Relaxed structures from a DFT study of a 4-layer stack of MoS2 in AbA CaC AcA CbC stacking; sites lettered from the bottom, anions in capitals

They can include metastable forms, forms that only their symmetry keeps from distorting, and reference structures, such as a clean host or a free molecule. Many lattices were held, and may come from another functional.

A free-standing sheet (4 Mo and 8 S atoms), relaxed in r2SCAN+rVV10:
12
Lattice="2.7463 -1.5856 0 2.7463 1.5856 0 0 0 37" pbc="T T F"
S 0 0 7.61
Mo 1.831 0 9.168
S 0 0 10.727
S 3.662 0 13.826
Mo 0 0 15.385
S 3.662 0 16.944
S 0 0 20.056
Mo 3.662 0 21.615
S 0 0 23.174
S 3.662 0 26.273
Mo 1.831 0 27.832
S 3.662 0 29.39

A free-standing sheet (4 Mo and 8 S atoms), relaxed in rev-vdW-DF2:
12
Lattice="2.7394 -1.5816 0 2.7394 1.5816 0 0 0 37" pbc="T T F"
S 0 0 7.674
Mo 1.826 0 9.245
S 0 0 10.817
S 3.653 0 13.835
Mo 0 0 15.407
S 3.653 0 16.98
S 0 0 20.02
Mo 3.653 0 21.593
S 0 0 23.165
S 3.653 0 26.183
Mo 1.826 0 27.755
S 3.653 0 29.326

A free-standing sheet (4 Mo and 8 S atoms), relaxed in optB86b-vdW:
12
Lattice="2.7376 -1.5805 0 2.7376 1.5805 0 0 0 37" pbc="T T F"
S 0 0 7.644
Mo 1.825 0 9.216
S 0 0 10.788
S 3.65 0 13.825
Mo 0 0 15.398
S 3.65 0 16.971
S 0 0 20.029
Mo 3.65 0 21.602
S 0 0 23.175
S 3.65 0 26.212
Mo 1.825 0 27.784
S 3.65 0 29.356

A free-standing sheet (4 Mo and 8 S atoms), relaxed in LDA:
12
Lattice="2.7023 -1.5602 0 2.7023 1.5602 0 0 0 37" pbc="T T F"
S 0 0 7.907
Mo 1.802 0 9.464
S 0 0 11.022
S 3.603 0 13.917
Mo 0 0 15.476
S 3.603 0 17.034
S 0 0 19.966
Mo 3.603 0 21.524
S 0 0 23.083
S 3.603 0 25.978
Mo 1.802 0 27.536
S 3.603 0 29.093
